Relaxed surfaces of Nb2N3 (Pnma)

Miller indices refer to the conventional cell with roughly a = 8.2 Å, b = 3.0 Å, c = 8.2 Å. A slab's termination, or an adsorbate's site, needn't be the most stable one. Unless it was free, the lattice is the bulk crystal's, which may come from another functional.

A (013) slab with O added as an adsorbate (60 N, 40 Nb and 1 O atoms), relaxed in RPBE with the first 50 atoms held:
101
Lattice="8.2914 0 0 0 12.1987 0 0 0 23.83" pbc="T T F"
N 1.416 0.091 5.497
N 2.729 6.19 5.497
N 0.404 3.109 6.207
N 3.742 9.208 6.207
Nb 8.242 1.122 6.314
Nb 1.549 4.9 6.312
Nb 4.195 7.221 6.314
Nb 2.596 10.999 6.312
N 5.292 5.101 6.45
N 7.145 11.2 6.45
N 6.316 1.885 6.69
N 6.121 7.985 6.69
N 3.032 3.336 6.772
N 8.074 5.793 6.843
N 1.113 9.435 6.772
N 4.363 11.892 6.843
Nb 4.324 1.779 7.092
Nb 6.731 4.03 7.093
Nb 8.113 7.879 7.092
Nb 5.706 10.129 7.093
Nb 4.011 4.774 8.157
Nb 0.135 10.874 8.157
N 0.352 0.95 8.251
Nb 1.604 2.813 8.295
N 1.899 4.977 8.329
N 3.793 7.05 8.251
Nb 2.542 8.912 8.295
N 2.247 11.076 8.329
N 5.161 3.038 8.487
N 7.276 9.137 8.487
N 3.118 1.368 8.783
N 1.028 7.467 8.783
N 7.862 3.507 8.918
N 5.976 5.587 8.938
N 4.575 9.606 8.918
N 6.461 11.686 8.938
Nb 8.104 5.661 9.041
Nb 4.333 11.761 9.041
Nb 6.673 1.663 9.102
Nb 5.764 7.762 9.102
Nb 1.58 0.531 10.163
Nb 2.566 6.63 10.163
Nb 3.939 2.707 10.261
Nb 0.207 8.807 10.261
N 1.805 2.761 10.371
N 3.772 4.847 10.421
N 2.341 8.86 10.371
N 0.374 10.947 10.421
N 5.145 0.828 10.48
N 7.292 6.927 10.48
N 7.913 1.265 10.891
N 0.993 5.244 10.851
N 4.532 7.369 10.915
N 3.143 11.368 10.857
N 5.975 3.323 10.992
Nb 8.105 3.366 11.044
N 6.504 9.459 10.998
Nb 4.358 9.508 11.065
Nb 5.729 5.573 11.165
Nb 6.73 11.709 11.172
Nb 2.496 4.44 12.229
Nb 3.961 0.432 12.303
Nb 0.187 6.532 12.281
Nb 1.612 10.558 12.252
N 1.807 0.493 12.398
N 3.707 2.607 12.424
N 2.324 6.603 12.364
N 0.437 8.673 12.422
N 7.255 4.697 12.549
N 5.18 10.846 12.54
N 3.154 9.154 12.837
N 0.968 2.989 12.867
N 6.026 1.185 13.018
N 6.396 7.219 13.006
N 7.937 11.243 12.997
Nb 5.708 3.326 13.082
N 4.494 5.161 13.066
Nb 6.757 9.476 13.069
Nb 4.293 7.428 13.172
Nb 8.276 1.071 13.487
Nb 2.666 2.184 14.234
Nb 0.154 4.289 14.217
Nb 1.547 8.181 14.222
Nb 3.948 10.443 14.236
N 3.917 0.321 14.491
N 0.227 6.388 14.461
N 5.312 8.91 14.511
N 7.113 2.82 14.608
N 2.162 4.266 14.579
N 1.963 10.312 14.575
N 3.025 7.084 14.85
N 1.202 1.089 14.984
Nb 5.671 1.223 15.02
Nb 4.069 5.07 15.014
Nb 6.786 7.287 15.009
N 4.468 3.039 15.118
N 7.962 8.989 15.189
N 6.996 12.184 15.519
Nb 0.294 10.889 15.69
N 5.571 6.034 15.827
O 0.72 10.813 17.363

A (013) slab (60 N and 40 Nb atoms), relaxed in RPBE with the first 50 atoms held:
100
Lattice="8.2914 0 0 0 12.1987 0 0 0 23.83" pbc="T T F"
N 1.416 0.091 5.497
N 2.729 6.19 5.497
N 0.404 3.109 6.207
N 3.742 9.208 6.207
Nb 8.242 1.122 6.314
Nb 1.549 4.9 6.312
Nb 4.195 7.221 6.314
Nb 2.596 10.999 6.312
N 5.292 5.101 6.45
N 7.145 11.2 6.45
N 6.316 1.885 6.69
N 6.121 7.985 6.69
N 3.032 3.336 6.772
N 8.074 5.793 6.843
N 1.113 9.435 6.772
N 4.363 11.892 6.843
Nb 4.324 1.779 7.092
Nb 6.731 4.03 7.093
Nb 8.113 7.879 7.092
Nb 5.706 10.129 7.093
Nb 4.011 4.774 8.157
Nb 0.135 10.874 8.157
N 0.352 0.95 8.251
Nb 1.604 2.813 8.295
N 1.899 4.977 8.329
N 3.793 7.05 8.251
Nb 2.542 8.912 8.295
N 2.247 11.076 8.329
N 5.161 3.038 8.487
N 7.276 9.137 8.487
N 3.118 1.368 8.783
N 1.028 7.467 8.783
N 7.862 3.507 8.918
N 5.976 5.587 8.938
N 4.575 9.606 8.918
N 6.461 11.686 8.938
Nb 8.104 5.661 9.041
Nb 4.333 11.761 9.041
Nb 6.673 1.663 9.102
Nb 5.764 7.762 9.102
Nb 1.58 0.531 10.163
Nb 2.566 6.63 10.163
Nb 3.939 2.707 10.261
Nb 0.207 8.807 10.261
N 1.805 2.761 10.371
N 3.772 4.847 10.421
N 2.341 8.86 10.371
N 0.374 10.947 10.421
N 5.145 0.828 10.48
N 7.292 6.927 10.48
N 0.999 5.27 10.849
N 3.146 11.371 10.849
N 7.917 1.252 10.91
N 4.518 7.352 10.907
N 5.949 3.339 10.96
N 6.486 9.437 10.959
Nb 8.083 3.391 11.069
Nb 4.351 9.491 11.069
Nb 5.725 5.57 11.169
Nb 6.711 11.666 11.165
Nb 2.528 4.434 12.226
Nb 1.619 10.536 12.23
Nb 3.958 0.437 12.289
Nb 0.187 6.537 12.287
N 1.829 0.513 12.392
N 3.716 2.592 12.412
N 2.314 6.612 12.391
N 0.429 8.691 12.413
N 7.264 4.73 12.547
N 5.174 10.831 12.548
N 1.014 3.061 12.842
N 3.129 9.161 12.843
N 6.042 1.124 13.003
Nb 5.748 3.289 13.038
N 6.391 7.22 12.997
Nb 6.686 9.384 13.034
N 4.497 5.15 13.079
N 7.938 11.247 13.079
Nb 8.154 1.325 13.173
Nb 4.279 7.423 13.17
Nb 2.584 2.068 14.236
Nb 0.179 4.319 14.24
Nb 1.559 8.167 14.236
Nb 3.967 10.418 14.238
N 3.926 0.305 14.487
N 0.215 6.407 14.484
N 7.178 2.765 14.558
N 2.169 4.211 14.643
N 5.258 8.859 14.558
N 1.974 10.312 14.641
N 1.144 0.996 14.878
N 2.998 7.093 14.879
Nb 5.691 1.2 15.019
Nb 4.095 4.98 15.017
Nb 6.738 7.297 15.018
Nb 0.048 11.076 15.017
N 4.548 2.99 15.122
N 7.886 9.088 15.122
N 5.566 6.001 15.837
N 6.875 12.109 15.832
